Relaxed structures: Fm-3m Cu(111) on P6/mmm ThIr5(10-10)

4 cells of Cu(111) on 1 of ThIr5(10-10), with [1-21] along [0001]; the film is strained by +4.6% and −0.9% in the plane and −1.0% along its normal. The learned potential PET-MAD placed the film on the substrate, for up to three pairs of terminations. DFT then relaxed up to 6 Å on each side of the interface, with the rest of the substrate held and the rest of the film rigid, and the same atoms of each slab alone.

The interface (24 Cu, 15 Ir and 3 Th atoms), relaxed in r2SCAN+rVV10:
42
Lattice="4.3327 0 0 0 5.281 0 0 0 38.4" pbc="T T F"
Ir 2.163 0.151 7.385
Th 4.295 2.402 7.635
Ir 4.33 5.081 8.804
Ir 2.158 3.677 9.41
Ir 2.157 1.017 9.845
Ir 4.33 2.53 10.47
Ir 2.159 2.683 11.896
Th 4.276 5.22 11.983
Ir 0 2.641 13.435
Ir 2.166 1.32 14.197
Ir 2.166 3.961 14.197
Ir 0.006 5.276 15.043
Th 0.04 2.638 16.282
Ir 2.188 0.035 16.578
Ir 4.296 0.007 18.428
Ir 2.126 1.352 18.813
Ir 2.127 3.95 18.822
Ir 4.29 2.65 19.026
Cu 1.357 0.01 20.953
Cu 3.55 1.274 21.039
Cu 3.551 4.027 21.04
Cu 1.435 2.649 21.078
Cu 0.727 1.314 23.043
Cu 0.726 3.986 23.043
Cu 2.886 0.01 23.053
Cu 2.906 2.65 23.059
Cu 0.084 0.01 25.087
Cu 2.252 1.33 25.078
Cu 0.09 2.651 25.075
Cu 2.251 3.972 25.078
Cu 1.588 0.01 27.108
Cu 3.754 1.331 27.108
Cu 1.588 2.651 27.108
Cu 3.754 3.971 27.108
Cu 3.108 0.011 29.119
Cu 0.941 1.332 29.119
Cu 3.108 2.652 29.119
Cu 0.941 3.972 29.119
Cu 0.289 0.01 31.117
Cu 2.455 1.33 31.117
Cu 0.289 2.651 31.117
Cu 2.455 3.971 31.117

The slab of P6/mmm ThIr5(10-10) alone (15 Ir and 3 Th atoms), relaxed in r2SCAN+rVV10:
18
Lattice="4.3327 0 0 0 5.281 0 0 0 25.6" pbc="T T F"
Ir 2.163 0.151 6.885
Th 4.295 2.402 7.135
Ir 4.33 5.081 8.304
Ir 2.158 3.677 8.91
Ir 2.157 1.017 9.345
Ir 4.33 2.53 9.971
Ir 2.159 2.683 11.396
Th 4.276 5.22 11.484
Ir 0 2.641 12.935
Ir 2.166 1.32 13.698
Ir 2.166 3.961 13.698
Ir 0.032 5.273 14.555
Th 4.107 2.638 15.917
Ir 2.225 0.006 16
Ir 1.461 1.343 18.084
Ir 1.46 3.934 18.09
Ir 3.632 5.276 18.353
Ir 3.614 2.636 18.71

The strained slab of Fm-3m Cu(111) alone (24 Cu atoms), relaxed in r2SCAN+rVV10:
24
Lattice="4.3327 0 0 0 5.281 0 0 0 23.04" pbc="T T F"
Cu 1.338 0.025 6.477
Cu 3.504 1.345 6.477
Cu 1.338 2.666 6.477
Cu 3.504 3.986 6.477
Cu 2.863 0.025 8.476
Cu 0.697 1.345 8.476
Cu 2.863 2.665 8.476
Cu 0.697 3.986 8.476
Cu 0.071 0.025 10.499
Cu 2.237 1.345 10.499
Cu 0.071 2.665 10.499
Cu 2.237 3.985 10.499
Cu 1.568 0.025 12.522
Cu 3.734 1.345 12.522
Cu 1.568 2.665 12.522
Cu 3.734 3.985 12.522
Cu 3.088 0.026 14.533
Cu 0.921 1.346 14.533
Cu 3.088 2.666 14.533
Cu 0.921 3.986 14.533
Cu 0.269 0.024 16.531
Cu 2.435 1.345 16.531
Cu 0.269 2.665 16.531
Cu 2.435 3.985 16.531

The interface (24 Cu, 15 Ir and 3 Th atoms), relaxed in r2SCAN+rVV10:
42
Lattice="4.3327 0 0 0 5.281 0 0 0 38.4" pbc="T T F"
Ir 0 5.269 7.209
Ir 2.167 1.244 7.692
Ir 2.167 4.019 7.689
Ir 0 2.629 7.857
Ir 2.167 2.639 9.841
Th 4.313 5.274 10.009
Ir 0.002 2.637 11.357
Ir 2.166 1.32 12.153
Ir 2.166 3.961 12.153
Ir 0 0 12.915
Th 4.323 2.638 14.437
Ir 2.166 5.273 14.459
Ir 0 5.28 15.896
Ir 2.165 1.344 16.747
Ir 2.166 3.95 16.757
Ir 4.33 2.638 17.64
Th 0.007 5.275 18.749
Ir 2.165 2.639 19.1
Cu 4.28 2.645 20.901
Cu 2.11 1.286 21.203
Cu 2.11 4.005 21.198
Cu 4.27 0.009 21.471
Cu 1.419 2.647 23.191
Cu 1.501 0.005 23.295
Cu 3.604 1.387 23.278
Cu 3.604 3.908 23.276
Cu 2.989 0.006 25.292
Cu 0.812 1.335 25.276
Cu 2.961 2.648 25.292
Cu 0.811 3.959 25.276
Cu 0.146 0.007 27.31
Cu 2.312 1.327 27.31
Cu 0.146 2.647 27.31
Cu 2.312 3.967 27.31
Cu 1.666 0.008 29.321
Cu 3.832 1.328 29.321
Cu 1.666 2.648 29.321
Cu 3.832 3.969 29.321
Cu 3.179 0.006 31.319
Cu 1.013 1.327 31.319
Cu 3.179 2.647 31.319
Cu 1.013 3.967 31.319

The slab of P6/mmm ThIr5(10-10) alone (15 Ir and 3 Th atoms), relaxed in r2SCAN+rVV10:
18
Lattice="4.3327 0 0 0 5.281 0 0 0 25.6" pbc="T T F"
Ir 0 5.269 6.924
Ir 2.167 1.244 7.406
Ir 2.167 4.019 7.404
Ir 0 2.629 7.572
Ir 2.167 2.639 9.556
Th 4.313 5.274 9.723
Ir 0.002 2.637 11.072
Ir 2.166 1.32 11.867
Ir 2.166 3.961 11.867
Ir 0 0 12.63
Th 4.319 2.611 14.084
Ir 2.166 5.27 14.202
Ir 0 5.23 15.658
Ir 2.166 3.883 16.43
Ir 2.165 1.275 16.523
Ir 0.001 2.539 17.327
Th 4.315 5.17 18.447
Ir 2.167 2.694 18.779
